Relaxed structures: Fm-3m Pt(110) on R-3m NaInSe2(10-14)

3 cells of Pt(110) on 1 of NaInSe2(10-14), with [001] along [1-210]; the film is strained by +1.1% and −0.7% in the plane and −0.1% along its normal. The learned potential PET-MAD placed the film on the substrate, for up to three pairs of terminations. DFT then relaxed up to 6 Å on each side of the interface, with the rest of the substrate held and the rest of the film rigid, and the same atoms of each slab alone.

The interface (8 In, 8 Na, 27 Pt and 16 Se atoms), relaxed in r2SCAN+rVV10:
59
Lattice="3.9795 0 0 0 8.2879 0 0 0 48" pbc="T T F"
Se 0.006 5.413 7.318
Na 1.995 3.137 7.531
Se 3.978 0.827 7.646
In 1.994 7.156 7.815
In 0.001 0.967 10.409
Na 0 5.081 10.35
Se 1.99 2.865 10.515
Se 1.989 7.309 10.466
Se 0 0.954 13.197
In 1.99 2.878 13.296
Na 1.99 7.022 13.296
Se 0 4.801 13.395
Se 1.99 2.865 16.065
Na 0 0.645 16.164
In 0 4.789 16.164
Se 1.99 6.712 16.263
Se 0 4.776 18.933
Na 1.99 2.556 19.032
In 1.99 6.699 19.032
Se 0 0.335 19.131
Se 1.99 6.687 21.801
In 0 0.322 21.9
Na 0 4.466 21.9
Se 1.99 2.246 21.999
Na 2.006 6.324 24.637
Se 0.012 0.288 24.683
In 2.007 2.202 24.737
Se 0.005 4.049 25.033
Se 1.933 6.223 27.415
Se 1.851 2.086 27.705
Na 3.919 8.242 27.838
In 3.975 4.35 27.909
Pt 2.042 3.703 29.672
Pt 2.003 6.476 29.846
Pt 1.995 0.931 29.884
Pt 0.023 2.323 31.11
Pt 0.021 5.047 31.076
Pt 0.01 7.836 31.117
Pt 2.006 0.886 32.536
Pt 2.013 3.663 32.491
Pt 2 6.421 32.491
Pt 0.019 2.268 33.892
Pt 0.015 5.028 33.875
Pt 0.013 7.78 33.906
Pt 2.004 0.88 35.272
Pt 2.004 3.643 35.272
Pt 2.004 6.405 35.272
Pt 0.015 2.261 36.633
Pt 0.015 5.023 36.633
Pt 0.015 7.786 36.633
Pt 2.006 0.879 38.009
Pt 2.006 3.641 38.009
Pt 2.006 6.404 38.009
Pt 0.02 2.257 39.515
Pt 0.02 5.02 39.515
Pt 0.02 7.783 39.515
Pt 2.012 0.875 40.676
Pt 2.012 3.637 40.676
Pt 2.012 6.4 40.676

The slab of R-3m NaInSe2(10-14) alone (8 In, 8 Na and 16 Se atoms), relaxed in r2SCAN+rVV10:
32
Lattice="3.9795 0 0 0 8.2879 0 0 0 33.6" pbc="T T F"
Se 0.006 5.413 6.52
Na 1.995 3.137 6.733
Se 3.978 0.827 6.848
In 1.994 7.156 7.017
In 0.001 0.967 9.611
Na 0 5.081 9.552
Se 1.99 2.865 9.717
Se 1.989 7.309 9.667
Se 0 0.954 12.399
In 1.99 2.878 12.498
Na 1.99 7.022 12.498
Se 0 4.801 12.596
Se 1.99 2.865 15.267
Na 0 0.645 15.366
In 0 4.789 15.366
Se 1.99 6.712 15.464
Se 0 4.776 18.135
Na 1.99 2.556 18.234
In 1.99 6.699 18.234
Se 0 0.335 18.333
Se 1.99 6.687 21.003
In 0 0.322 21.102
Na 0 4.466 21.102
Se 1.99 2.246 21.201
Se 3.979 0.333 23.886
Se 0.001 4.184 23.932
In 1.989 2.235 23.989
Na 1.997 6.407 24.048
In 0.008 4.324 26.579
Se 1.988 2.366 26.746
Na 0.005 0.052 26.857
Se 1.999 6.062 27.08

The strained slab of Fm-3m Pt(110) alone (27 Pt atoms), relaxed in r2SCAN+rVV10:
27
Lattice="3.9795 0 0 0 8.2879 0 0 0 24" pbc="T T F"
Pt 2.016 0.901 6.645
Pt 2.016 3.663 6.645
Pt 2.016 6.426 6.645
Pt 0.026 2.281 7.782
Pt 0.026 5.043 7.781
Pt 0.026 7.806 7.78
Pt 2.014 0.895 9.298
Pt 2.014 3.658 9.298
Pt 2.014 6.42 9.298
Pt 0.024 2.275 10.626
Pt 0.024 5.037 10.626
Pt 0.024 7.8 10.626
Pt 2.013 0.893 12.008
Pt 2.013 3.656 12.008
Pt 2.013 6.419 12.008
Pt 0.024 2.274 13.368
Pt 0.024 5.037 13.368
Pt 0.024 7.799 13.368
Pt 2.015 0.892 14.744
Pt 2.015 3.655 14.744
Pt 2.015 6.417 14.744
Pt 0.029 2.271 16.25
Pt 0.029 5.033 16.25
Pt 0.029 7.796 16.25
Pt 2.02 0.888 17.411
Pt 2.02 3.65 17.411
Pt 2.02 6.413 17.411
